Relaxed point defects in MgSiAsP (I212121)

Each is one defect in a periodic cell, named by the atoms that it adds and removes. Nearby atoms may have rearranged, and its site needn't be the most stable one. Unless it was free, the lattice is the bulk crystal's, which may come from another functional.

One interstitial Fe atom (As12FeMg12P12Si12, charge -2), relaxed in r2SCAN:
49
Lattice="-2.8903 -8.7807 -5.218 2.8903 -8.7807 5.218 -11.5612 0 0" pbc="T T T"
Mg -2.998 -7.478 -4.122
Si -5.646 -10.239 -4.05
Si -11.501 -10.268 -3.918
Mg -8.628 -7.387 -3.876
As -6.966 -8.867 -2.569
As -12.824 -8.799 -2.636
As -10.309 -5.868 -2.578
As -4.474 -5.881 -2.606
As -4.552 -11.761 -2.546
As -10.246 -11.697 -2.514
Mg -2.885 -10.273 -1.284
Si -5.78 -7.321 -1.279
Si -11.554 -13.186 -1.246
Si -5.758 -13.23 -1.224
Si -11.587 -7.314 -1.246
Mg -2.858 -4.338 -1.212
Mg -8.623 -10.234 -1.119
Mg -8.755 -4.349 -1.132
P -10.143 -14.463 -0.021
P -7.231 -12.058 0.002
P -1.461 -11.992 0.006
P -10.125 -8.486 0.015
P -4.319 -8.519 -0.035
P -7.215 -6.1 -0.011
P -1.463 -6.119 0.019
P -4.337 -2.669 0.038
P -7.181 -0.264 0.034
P -4.37 -14.399 0.109
P -10.147 -2.594 0.091
Fe -0.481 -1.572 0.821
Mg -5.749 -10.3 1.138
Si -8.694 -13.254 1.231
Mg 0.006 -10.249 1.214
Mg -0.043 -4.352 1.199
Si -2.878 -13.19 1.307
Si -8.642 -7.314 1.256
Si -2.907 -7.34 1.251
Mg -5.767 -4.392 1.263
As -9.919 -11.75 2.507
As -7.4 -8.853 2.529
As -4.155 -11.716 2.648
As -1.638 -8.786 2.591
As -4.146 -5.901 2.637
As -9.902 -5.805 2.553
Si -8.768 -10.216 3.89
Mg -0.103 -7.139 3.891
Si -2.869 -10.252 3.982
Mg -5.797 -7.413 3.978
P 1.231 -8.914 4.9

One interstitial Fe atom (As12FeMg12P12Si12, charge -1, atomic moments summing to 1.3 μB), loosely relaxed in r2SCAN:
49
Lattice="-2.8903 -8.7807 -5.218 2.8903 -8.7807 5.218 -11.5612 0 0" pbc="T T T"
Mg -2.978 -7.423 -4.094
Si -5.67 -10.21 -3.975
Si -11.501 -10.271 -3.924
Mg -8.645 -7.38 -3.902
As -4.523 -11.767 -2.552
As -12.83 -8.806 -2.648
As -6.995 -8.834 -2.554
As -10.313 -5.881 -2.584
As -4.49 -5.876 -2.608
As -10.256 -11.703 -2.53
Si -5.78 -7.313 -1.266
Si -11.55 -13.186 -1.246
Si -5.777 -13.234 -1.232
Mg -2.884 -10.265 -1.225
Si -11.593 -7.324 -1.249
Mg -8.739 -4.376 -1.154
Mg -2.872 -4.352 -1.214
Mg -8.64 -10.239 -1.131
P -10.131 -14.441 -0.016
P -7.226 -12.039 -0.002
P -1.452 -11.999 0.008
P -10.131 -8.497 0.014
P -4.33 -8.517 -0.021
P -7.219 -6.104 -0.001
P -1.464 -6.125 0.011
P -4.312 -2.654 0.049
P -7.196 -0.27 0.024
P -4.372 -14.391 0.09
P -10.141 -2.599 0.059
Fe -0.506 -1.558 0.819
Si -8.677 -13.247 1.235
Mg -5.741 -10.302 1.162
Mg 0.009 -10.259 1.212
Mg 0.001 -4.407 1.206
Si -2.883 -13.187 1.301
Si -8.649 -7.32 1.256
Si -2.907 -7.339 1.252
Mg -5.765 -4.386 1.25
As -9.918 -11.758 2.517
As -7.378 -8.832 2.524
As -1.654 -8.809 2.577
As -4.149 -5.896 2.625
As -9.896 -5.836 2.588
As -4.146 -11.722 2.657
Si -8.744 -10.213 3.844
Mg -0.148 -7.156 3.865
Si -2.867 -10.258 3.993
Mg -5.791 -7.392 3.982
P 1.26 -8.909 4.886

One interstitial Fe atom (As12FeMg12P12Si12, charge +1, atomic moments summing to 2.9 μB), loosely relaxed in r2SCAN:
49
Lattice="-2.8903 -8.7807 -5.218 2.8903 -8.7807 5.218 -11.5612 0 0" pbc="T T T"
Si -11.557 -10.291 -3.955
Mg -8.65 -7.304 -3.965
Mg -2.873 -7.325 -3.981
Si -5.743 -10.208 -3.943
As -10.311 -11.778 -2.599
As -4.534 -11.723 -2.62
As -12.807 -8.82 -2.61
As -7.027 -8.77 -2.592
As -10.329 -5.856 -2.626
As -4.534 -5.852 -2.604
Si -11.636 -13.182 -1.25
Si -5.807 -13.165 -1.274
Si -11.586 -7.319 -1.279
Mg -2.847 -4.385 -1.282
Mg -8.666 -10.264 -1.241
Mg -2.897 -10.271 -1.223
Si -5.762 -7.324 -1.234
Mg -8.681 -4.405 -1.227
P -10.104 -14.396 -0.064
P -4.229 -2.598 -0.082
P -4.356 -14.359 -0.007
P -7.212 -11.955 -0.004
P -1.456 -11.972 0.042
P -10.123 -8.517 -0.048
P -4.321 -8.522 -0.002
P -1.465 -6.12 -0.016
P -10.11 -2.661 -0.025
P -1.413 -0.252 0.009
P -7.216 -6.101 0.06
P -7.139 -0.345 0.089
Mg -5.66 -4.25 1.073
Si -8.652 -13.152 1.224
Mg -5.768 -10.235 1.224
Mg -0.012 -10.21 1.219
Mg -0.033 -4.366 1.162
Si -2.912 -13.177 1.27
Si -8.721 -7.326 1.256
Si -2.918 -7.298 1.257
As -9.908 -11.675 2.561
As -4.152 -11.711 2.622
As -7.402 -8.738 2.607
As -1.655 -8.745 2.602
As -10.029 -5.863 2.604
Fe -7.302 -5.848 2.609
As -4.233 -5.85 2.61
Si -2.867 -10.247 3.927
Si -8.663 -10.23 3.952
Mg -5.66 -7.467 4.138
Mg -0.032 -7.35 4.055

One interstitial Fe atom (As12FeMg12P12Si12, charge +3, atomic moments summing to 4.2 μB), relaxed in r2SCAN:
49
Lattice="-2.8903 -8.7807 -5.218 2.8903 -8.7807 5.218 -11.5612 0 0" pbc="T T T"
Si -11.56 -10.319 -3.97
Mg -8.642 -7.294 -3.951
Mg -2.88 -7.327 -3.96
Si -5.732 -10.174 -3.932
As -4.569 -11.756 -2.654
As -10.314 -11.826 -2.592
As -12.8 -8.852 -2.618
As -7.047 -8.765 -2.577
As -10.349 -5.873 -2.623
As -4.554 -5.839 -2.592
Mg -2.919 -10.303 -1.265
Si -11.616 -7.328 -1.28
Mg -2.825 -4.377 -1.319
Si -11.685 -13.172 -1.218
Si -5.824 -13.14 -1.245
Mg -8.672 -10.264 -1.23
Si -5.753 -7.346 -1.235
Mg -8.708 -4.429 -1.211
P -4.149 -2.538 -0.152
P -10.097 -14.37 -0.091
P -10.155 -8.533 -0.055
P -4.374 -14.371 -0.022
P -7.222 -11.937 0.006
P -4.337 -8.562 -0.021
P -1.49 -6.111 -0.03
P -10.117 -2.672 -0.031
P -1.407 -0.225 0.017
P -1.489 -11.963 0.063
P -7.209 -6.136 0.135
P -7.087 -0.388 0.144
Mg -5.652 -4.126 0.889
Si -8.638 -13.134 1.24
Mg -0.057 -10.189 1.241
Si -2.951 -7.319 1.202
Mg -0.04 -4.382 1.152
Si -2.947 -13.189 1.272
Mg -5.768 -10.248 1.251
Si -8.781 -7.357 1.267
As -9.906 -11.635 2.539
As -7.418 -8.723 2.612
As -1.698 -8.696 2.608
As -10.003 -5.857 2.602
Fe -6.826 -5.767 2.595
As -4.286 -5.839 2.596
As -4.16 -11.733 2.656
Si -2.863 -10.243 3.91
Si -8.674 -10.226 3.98
Mg -0.03 -7.343 4.051
Mg -5.689 -7.581 4.264

One interstitial Co atom (As12CoMg12P12Si12, charge +3, atomic moments summing to 1.8 μB), loosely relaxed in r2SCAN:
49
Lattice="-2.8903 -8.7807 -5.218 2.8903 -8.7807 5.218 -11.5612 0 0" pbc="T T T"
Si -11.551 -10.344 -3.966
Mg -8.661 -7.303 -3.961
Mg -2.862 -7.323 -3.998
Si -5.735 -10.181 -3.924
As -10.311 -11.848 -2.569
As -4.57 -11.757 -2.64
As -12.79 -8.842 -2.637
As -7.038 -8.734 -2.57
As -10.337 -5.853 -2.625
As -4.537 -5.839 -2.609
Si -5.836 -13.166 -1.267
Mg -2.916 -10.294 -1.281
Si -11.612 -7.323 -1.286
Mg -2.841 -4.368 -1.298
Si -11.681 -13.189 -1.217
Mg -8.673 -10.261 -1.236
Si -5.757 -7.312 -1.194
Mg -8.691 -4.415 -1.189
P -10.088 -14.379 -0.159
P -10.136 -8.505 -0.06
P -4.185 -2.557 -0.106
P -4.391 -14.371 -0.015
P -1.511 -11.975 0.042
P -7.216 -11.938 -0.007
P -4.307 -8.537 -0.024
P -1.485 -6.114 -0.036
P -10.131 -2.672 -0.026
P -1.407 -0.24 0.013
P -7.113 -0.388 0.128
P -7.209 -6.099 0.184
Mg -5.594 -4.176 1.064
Si -8.646 -13.148 1.207
Mg -5.754 -10.244 1.22
Mg -0.062 -10.2 1.19
Si -2.941 -7.299 1.242
Mg -0.041 -4.39 1.159
Si -2.959 -13.191 1.273
Si -8.757 -7.33 1.274
As -9.918 -11.636 2.512
As -4.17 -11.717 2.646
As -7.4 -8.716 2.588
As -1.668 -8.71 2.61
As -10.015 -5.861 2.615
As -4.287 -5.878 2.63
Co -6.955 -5.793 2.595
Si -2.86 -10.25 3.915
Si -8.668 -10.226 3.956
Mg -0.028 -7.34 4.065
Mg -5.671 -7.547 4.191

One interstitial Co atom (As12CoMg12P12Si12, charge +1, atomic moments summing to 1.9 μB), relaxed in r2SCAN:
49
Lattice="-2.8903 -8.7807 -5.218 2.8903 -8.7807 5.218 -11.5612 0 0" pbc="T T T"
Si -11.56 -10.29 -3.954
Mg -8.651 -7.309 -3.97
Mg -2.881 -7.326 -3.987
Si -5.748 -10.206 -3.946
As -10.307 -11.783 -2.6
As -4.542 -11.723 -2.623
As -12.811 -8.817 -2.613
As -7.028 -8.767 -2.585
As -10.329 -5.861 -2.624
As -4.535 -5.847 -2.603
Si -5.807 -13.165 -1.271
Si -11.587 -7.322 -1.276
Mg -2.85 -4.383 -1.269
Si -11.622 -13.176 -1.243
Mg -8.671 -10.259 -1.235
Mg -2.906 -10.267 -1.232
Si -5.764 -7.315 -1.228
Mg -8.686 -4.401 -1.227
P -10.115 -14.388 -0.074
P -4.245 -2.602 -0.068
P -4.353 -14.366 -0.012
P -7.214 -11.956 -0.005
P -1.469 -11.97 0.029
P -10.133 -8.521 -0.036
P -4.324 -8.52 -0.002
P -1.461 -6.117 -0.011
P -10.114 -2.66 -0.023
P -1.418 -0.254 0
P -7.23 -6.102 0.072
P -7.154 -0.336 0.081
Mg -5.662 -4.269 1.098
Si -8.65 -13.159 1.222
Mg -5.768 -10.236 1.225
Mg -0.026 -10.219 1.218
Si -8.712 -7.329 1.249
Mg -0.02 -4.373 1.176
Si -2.915 -13.175 1.267
Si -2.914 -7.302 1.256
As -9.916 -11.682 2.556
As -4.152 -11.71 2.624
As -7.404 -8.734 2.606
As -1.655 -8.746 2.606
As -9.983 -5.86 2.604
Co -7.232 -5.85 2.601
As -4.221 -5.855 2.612
Si -8.667 -10.235 3.947
Si -2.872 -10.244 3.933
Mg -0.017 -7.34 4.038
Mg -5.669 -7.448 4.117

One interstitial Co atom (As12CoMg12P12Si12, charge -1), relaxed in r2SCAN:
49
Lattice="-2.8903 -8.7807 -5.218 2.8903 -8.7807 5.218 -11.5612 0 0" pbc="T T T"
Si -5.788 -10.269 -3.954
Mg -8.664 -7.296 -3.996
Mg -2.857 -7.33 -4.02
Si -11.549 -10.229 -3.895
As -7.035 -8.783 -2.666
As -10.263 -11.703 -2.587
As -4.523 -11.684 -2.561
As -4.502 -5.873 -2.641
As -10.304 -5.836 -2.608
As -12.819 -8.763 -2.542
Si -11.552 -13.149 -1.253
Si -5.858 -7.263 -1.311
Mg -8.772 -4.212 -1.297
Si -5.79 -13.135 -1.224
Mg -8.646 -10.189 -1.2
Si -11.534 -7.295 -1.219
Mg -2.889 -4.425 -1.209
Mg -2.953 -10.19 -1.118
P -7.392 -5.963 -0.229
P -10.099 -14.344 0
P -4.33 -14.324 0.027
P -7.234 -11.946 0.034
P -1.431 -11.937 0.01
P -10.105 -8.498 0.045
P -1.398 -6.085 0.049
P -4.343 -2.693 0.006
P -7.235 -0.256 0.026
P -1.447 -0.286 0.028
P -4.361 -8.417 0.098
P -10.144 -2.64 0.098
Co -6.261 -7.451 0.841
Mg -5.845 -4.469 1.146
Mg -5.797 -10.207 1.228
Si -8.563 -7.295 1.213
Si -8.676 -13.16 1.275
Si -2.859 -13.145 1.277
Mg 0.014 -10.22 1.265
Si -2.831 -7.293 1.314
Mg 0.043 -4.408 1.34
As -9.92 -11.71 2.645
As -4.114 -11.65 2.591
As -4.137 -5.826 2.611
As -7.409 -8.8 2.679
As -1.59 -8.747 2.693
As -9.856 -5.895 2.657
Si -8.668 -10.252 4.007
Si -2.88 -10.227 3.991
Mg -5.759 -7.306 3.984
Mg 0.042 -7.284 4.076

One interstitial Co atom (As12CoMg12P12Si12, charge -3), loosely relaxed in r2SCAN:
49
Lattice="-2.8903 -8.7807 -5.218 2.8903 -8.7807 5.218 -11.5612 0 0" pbc="T T T"
Si -5.841 -10.099 -4.082
Si -11.534 -10.458 -4.035
Mg -2.943 -7.334 -3.827
As -7.132 -8.611 -2.805
As -10.201 -5.918 -2.772
As -10.215 -11.882 -2.682
As -4.731 -11.671 -2.705
As -12.723 -8.925 -2.709
As -4.488 -5.739 -2.519
Mg -8.541 -10.313 -1.414
Si -11.336 -7.497 -1.44
Si -11.594 -13.177 -1.283
Mg -2.975 -10.266 -1.312
Si -5.829 -7.267 -1.349
Mg -8.647 -4.427 -1.284
Si -5.87 -13.231 -1.098
Mg -2.937 -4.457 -0.77
P -1.226 -6.281 -0.305
P -1.43 -11.885 -0.073
P -9.936 -8.636 -0.093
P -4.319 -8.402 -0.106
P -10.2 -2.769 -0.063
P -7.358 -0.361 -0.068
P -1.445 -0.162 -0.083
P -4.18 -14.25 -0.011
P -7.167 -6.085 0.034
P -4.441 -2.529 -0.023
P -10.276 -14.325 0.143
P -7.254 -11.927 0.096
Mg -5.879 -15.991 0.726
Si -2.894 -6.942 1.054
Mg -0.203 -4.469 1.137
Mg 0.046 -10.218 1.214
Mg -5.725 -10.149 1.156
Si -8.643 -7.321 1.216
Si -8.726 -13.158 1.333
Si -2.8 -13.086 1.269
Mg -5.41 -4.655 1.379
Co -2.944 -4.897 1.946
As -1.702 -8.702 2.394
As -9.958 -5.835 2.513
As -4.147 -11.664 2.557
As -7.436 -8.8 2.597
As -10.047 -11.773 2.724
As -4.12 -6.327 3.323
Si -2.909 -10.134 3.843
Mg -0.076 -7.29 3.847
Si -8.723 -10.258 3.925
Mg -6.129 -7.418 4.288

One interstitial Co atom (As12CoMg12P12Si12, charge -2, atomic moments summing to 0.2 μB), relaxed in r2SCAN:
49
Lattice="-2.8903 -8.7807 -5.218 2.8903 -8.7807 5.218 -11.5612 0 0" pbc="T T T"
Si -5.785 -10.285 -3.958
Mg -8.66 -7.283 -4.007
Mg -2.85 -7.335 -4.039
Si -11.55 -10.214 -3.905
As -7.053 -8.8 -2.679
As -10.259 -11.702 -2.6
As -4.501 -11.664 -2.556
As -4.498 -5.888 -2.638
As -10.304 -5.826 -2.617
As -12.812 -8.752 -2.54
Si -11.549 -13.144 -1.258
Si -5.87 -7.281 -1.325
Mg -8.782 -4.2 -1.286
Si -5.756 -13.115 -1.223
Mg -8.647 -10.197 -1.182
Si -11.523 -7.29 -1.216
Mg -2.908 -4.445 -1.178
Mg -2.947 -10.168 -1.112
P -7.395 -5.965 -0.276
P -10.097 -14.347 -0.013
P -4.307 -14.313 0.024
P -7.214 -11.944 0.047
P -1.432 -11.932 0.01
P -4.365 -2.704 0.025
P -1.446 -0.304 0.036
P -7.247 -0.235 0.009
P -10.093 -8.485 0.064
P -4.363 -8.412 0.084
P -1.394 -6.097 0.06
P -10.157 -2.641 0.119
Co -6.25 -7.428 0.838
Mg -5.801 -10.18 1.242
Si -8.53 -7.274 1.222
Mg -5.861 -4.516 1.159
Si -8.69 -13.153 1.265
Si -2.849 -13.142 1.295
Mg 0.021 -10.22 1.267
Si -2.82 -7.315 1.317
Mg 0.028 -4.403 1.334
As -4.124 -11.647 2.597
As -9.857 -5.88 2.64
As -4.108 -5.824 2.616
As -9.964 -11.758 2.655
As -7.432 -8.798 2.692
As -1.58 -8.754 2.713
Mg -5.777 -7.291 3.917
Si -8.702 -10.298 4.006
Si -2.889 -10.225 4.002
Mg 0.065 -7.28 4.078

One interstitial Co atom (As12CoMg12P12Si12, atomic moments summing to 1 μB), loosely relaxed in r2SCAN:
49
Lattice="-2.8903 -8.7807 -5.218 2.8903 -8.7807 5.218 -11.5612 0 0" pbc="T T T"
Mg -2.946 -7.382 -4.079
Si -5.771 -10.248 -3.969
Mg -8.674 -7.361 -3.954
Si -11.525 -10.257 -3.946
As -10.291 -11.717 -2.583
As -4.554 -11.748 -2.575
As -12.827 -8.794 -2.641
As -7.038 -8.82 -2.587
As -10.314 -5.868 -2.601
As -4.524 -5.89 -2.629
Si -11.565 -13.196 -1.271
Si -5.821 -13.249 -1.256
Si -11.586 -7.319 -1.27
Si -5.793 -7.335 -1.28
Mg -8.669 -10.261 -1.184
Mg -2.875 -10.268 -1.24
Mg -8.728 -4.407 -1.16
Mg -2.896 -4.399 -1.245
P -10.125 -14.43 -0.045
P -4.379 -14.392 0.033
P -7.245 -12.033 -0.021
P -1.469 -12.015 -0.016
P -10.14 -8.518 -0.014
P -4.345 -8.541 -0.034
P -7.229 -6.14 -0.007
P -1.471 -6.136 -0.007
P -4.334 -2.678 0.001
P -10.158 -2.618 0.045
P -7.21 -0.282 -0.003
Co -0.554 -1.712 0.841
Si -8.686 -13.239 1.226
Mg -5.762 -10.311 1.166
Mg -0.014 -10.273 1.178
Si -8.664 -7.353 1.241
Si -2.91 -7.358 1.229
Mg 0.007 -4.456 1.212
Mg -5.787 -4.405 1.221
Si -2.906 -13.195 1.274
As -9.952 -11.768 2.515
As -7.403 -8.852 2.533
As -4.17 -11.743 2.641
As -1.663 -8.827 2.562
As -9.906 -5.882 2.593
As -4.159 -5.905 2.584
Si -8.749 -10.266 3.839
Mg -0.138 -7.22 3.879
Si -2.892 -10.27 3.956
Mg -5.8 -7.393 3.957
P 1.303 -8.959 4.97

One interstitial Co atom (As12CoMg12P12Si12, charge +2, atomic moments summing to 1.2 μB), loosely relaxed in r2SCAN:
49
Lattice="-2.8903 -8.7807 -5.218 2.8903 -8.7807 5.218 -11.5612 0 0" pbc="T T T"
Si -11.56 -10.331 -3.967
Mg -8.651 -7.303 -3.969
Mg -2.87 -7.336 -3.975
Si -5.74 -10.183 -3.934
As -10.314 -11.841 -2.579
As -4.552 -11.732 -2.639
As -12.8 -8.856 -2.615
As -7.035 -8.745 -2.572
As -10.34 -5.861 -2.632
As -4.529 -5.832 -2.588
Si -5.814 -13.157 -1.274
Si -11.604 -7.327 -1.291
Mg -2.83 -4.356 -1.281
Si -11.676 -13.192 -1.231
Mg -8.669 -10.26 -1.244
Mg -2.917 -10.288 -1.241
Si -5.745 -7.318 -1.206
Mg -8.69 -4.409 -1.211
P -10.112 -14.39 -0.134
P -10.146 -8.524 -0.063
P -4.219 -2.577 -0.073
P -4.368 -14.364 -0.015
P -1.491 -11.977 0.044
P -7.205 -11.936 -0.012
P -4.316 -8.538 -0.001
P -1.477 -6.125 -0.029
P -10.128 -2.661 -0.042
P -1.424 -0.228 0.004
P -7.224 -6.106 0.15
P -7.136 -0.373 0.113
Mg -0.044 -4.373 1.146
Mg -5.601 -4.239 1.099
Si -8.637 -13.141 1.203
Mg -5.758 -10.234 1.24
Mg -0.045 -10.205 1.199
Si -8.76 -7.33 1.241
Si -2.936 -13.183 1.279
Si -2.921 -7.313 1.25
As -9.903 -11.639 2.526
As -4.161 -11.718 2.645
As -7.406 -8.685 2.592
As -1.662 -8.744 2.608
As -10.012 -5.857 2.585
As -4.239 -5.876 2.628
Co -7.101 -5.84 2.608
Si -2.866 -10.249 3.931
Si -8.667 -10.201 3.959
Mg -0.034 -7.331 4.035
Mg -5.637 -7.491 4.155
